Relaxed crystal structures

CsNaSn2Sb2 (P3m1), relaxed in r2SCAN+rVV10:
{"group": "P3m1", "cell": {"a": 4.387, "c": 12.875}, "sites": [["Cs", "1c", "2/3", "1/3", 0], ["Sb", "1b", "1/3", "2/3", 0.2164], ["Sn", "1a", 0, 0, 0.3271], ["Na", "1b", "1/3", "2/3", 0.497], ["Sb", "1c", "2/3", "1/3", 0.6577], ["Sn", "1a", 0, 0, 0.7689]]}

LuCo4Sn3Sb9 (R3), relaxed in r2SCAN+rVV10:
{"group": "R3", "cell": {"a": 12.79, "c": 7.892}, "sites": [["Lu", "3a", 0, 0, 0.072], ["Co", "3a", 0, 0, 0.4867], ["Co", "9b", 0.8385, 0.6707, 0.1652], ["Sb", "9b", 0.1714, 0.9933, 0.3351], ["Sb", "9b", 0.8371, 0.0024, 0.6722], ["Sb", "9b", 0.0601, 0.7799, 0.1134], ["Sn", "9b", 0.9463, 0.2168, 0.8874]]}

SnSb (P63/mmc), relaxed in r2SCAN+rVV10:
{"group": "P6_3/mmc", "cell": {"a": 4.334, "c": 17.273}, "sites": [["Sn", "4f", "1/3", "2/3", 0.1678], ["Sb", "4f", "1/3", "2/3", 0.5905]]}

Cs2NaSn3Sb3 (P3m1), relaxed in r2SCAN+rVV10:
{"group": "P3m1", "cell": {"a": 4.389, "c": 20.274}, "sites": [["Na", "1c", "2/3", "1/3", 0], ["Sb", "1b", "1/3", "2/3", 0.1046], ["Sn", "1c", "2/3", "1/3", 0.1756], ["Cs", "1b", "1/3", "2/3", 0.3211], ["Sb", "1a", 0, 0, 0.4634], ["Sn", "1b", "1/3", "2/3", 0.5334], ["Cs", "1a", 0, 0, 0.6791], ["Sb", "1c", "2/3", "1/3", 0.8213], ["Sn", "1a", 0, 0, 0.8921]]}

CsNa2Sn3Sb3 (P3m1), relaxed in r2SCAN+rVV10:
{"group": "P3m1", "cell": {"a": 4.347, "c": 18.925}, "sites": [["Cs", "1c", "2/3", "1/3", 0], ["Sb", "1b", "1/3", "2/3", 0.1527], ["Sn", "1c", "2/3", "1/3", 0.229], ["Na", "1b", "1/3", "2/3", 0.3463], ["Sb", "1a", 0, 0, 0.4592], ["Sn", "1b", "1/3", "2/3", 0.5365], ["Na", "1a", 0, 0, 0.6537], ["Sb", "1c", "2/3", "1/3", 0.7666], ["Sn", "1a", 0, 0, 0.8432]]}

RbNaSn2Sb2 (P3m1), relaxed in r2SCAN+rVV10:
{"group": "P3m1", "cell": {"a": 4.36, "c": 12.605}, "sites": [["Rb", "1c", "2/3", "1/3", 0], ["Sb", "1b", "1/3", "2/3", 0.2085], ["Sn", "1a", 0, 0, 0.3224], ["Na", "1b", "1/3", "2/3", 0.4976], ["Sb", "1c", "2/3", "1/3", 0.6637], ["Sn", "1a", 0, 0, 0.7781]]}

CsNaSn2Sb2 (R-3m), relaxed in r2SCAN+rVV10:
{"group": "R-3m", "cell": {"a": 4.361, "c": 39.115}, "sites": [["Na", "3a", 0, 0, 0], ["Cs", "3b", 0, 0, 0.5], ["Sb", "6c", 0, 0, 0.3879], ["Sn", "6c", 0, 0, 0.7579]]}

CsNaSn2Sb2 (Pm), relaxed in r2SCAN+rVV10:
{"group": "Pm", "cell": {"a": 6.912, "b": 4.36, "c": 8.096, "beta": 91.24}, "sites": [["Sn", "1a", 0.862, 0, 0.152], ["Sb", "1b", 0.1258, 0.5, 0.0985], ["Sn", "1b", 0.3493, 0.5, 0.7989], ["Sb", "1a", 0.6178, 0, 0.8478], ["Cs", "1a", 0.4039, 0, 0.3961], ["Na", "1b", 0.9039, 0.5, 0.7284]]}

CsNaSn2Sb2 (R3m), relaxed in r2SCAN+rVV10:
{"group": "R3m", "cell": {"a": 4.366, "c": 39.211}, "sites": [["Na", "3a", 0, 0, 0], ["Sb", "3a", 0, 0, 0.3877], ["Sn", "3a", 0, 0, 0.0912], ["Cs", "3a", 0, 0, 0.5], ["Sb", "3a", 0, 0, 0.907], ["Sn", "3a", 0, 0, 0.6104]]}
